Relaxed crystal structures

GdMoO4Cl (C2/m), relaxed in r2SCAN+rVV10:
{"group": "C2/m", "cell": {"a": 10.291, "b": 7.29, "c": 6.855, "beta": 107.14}, "sites": [["Gd", "4i", 0.2218, 0, 0.1104], ["Mo", "4i", 0.3631, 0, 0.7319], ["O", "4i", 0.2959, 0, 0.4676], ["O", "4i", 0.4592, 0, 0.2013], ["O", "8j", 0.1984, 0.3121, 0.1531], ["Cl", "4i", 0.0093, 0, 0.7601]]}

GdBi2O4Cl (P4/mmm), relaxed in r2SCAN+rVV10:
{"group": "P4/mmm", "cell": {"a": 3.872, "c": 8.911}, "sites": [["Gd", "1a", 0, 0, 0], ["Bi", "2h", 0.5, 0.5, 0.2816], ["O", "4i", 0, 0.5, 0.1584], ["Cl", "1b", 0, 0, 0.5]]}

Gd(OH)2Cl·H2O (P21/m), relaxed in r2SCAN+rVV10:
{"group": "P2_1/m", "cell": {"a": 5.965, "b": 3.723, "c": 8.908, "beta": 100.69}, "sites": [["Gd", "2e", 0.218, 0.25, 0.4048], ["O", "2e", 0.0311, 0.25, 0.6133], ["O", "2e", 0.6138, 0.25, 0.4318], ["O", "2e", 0.6813, 0.25, 0.7811], ["H", "2e", 0.1174, 0.25, 0.7171], ["H", "2e", 0.5287, 0.25, 0.8048], ["H", "2e", 0.6778, 0.25, 0.3389], ["H", "2e", 0.7788, 0.25, 0.884], ["Cl", "2e", 0.8267, 0.25, 0.1253]]}

Gd(OH)2Cl·H2O (C2/m), relaxed in r2SCAN+rVV10:
{"group": "C2/m", "cell": {"a": 17.304, "b": 3.539, "c": 6.53, "beta": 89.11}, "sites": [["Gd", "4i", 0.288, 0, 0.2511], ["O", "4i", 0.309, 0.5, 0.4917], ["O", "4i", 0.2905, 0, 0.8736], ["O", "4i", 0.3842, 0.5, 0.143], ["H", "4i", 0.3612, 0.5, 0.5513], ["H", "4i", 0.3424, 0, 0.8134], ["H", "4i", 0.4039, 0.5, 0.9962], ["H", "4i", 0.4342, 0.5, 0.2172], ["Cl", "4i", 0.4513, 0.5, 0.7325]]}

GdAc2O4Cl (P4/mmm), relaxed in r2SCAN+rVV10:
{"group": "P4/mmm", "cell": {"a": 4.067, "c": 9.324}, "sites": [["Gd", "1a", 0, 0, 0], ["Ac", "2h", 0.5, 0.5, 0.2723], ["O", "4i", 0, 0.5, 0.1482], ["Cl", "1b", 0, 0, 0.5]]}

GdSb2O4Cl (P4/mmm), relaxed in r2SCAN+rVV10:
{"group": "P4/mmm", "cell": {"a": 3.783, "c": 8.745}, "sites": [["Gd", "1a", 0, 0, 0], ["Sb", "2h", 0.5, 0.5, 0.2824], ["O", "4i", 0, 0.5, 0.1643], ["Cl", "1b", 0, 0, 0.5]]}
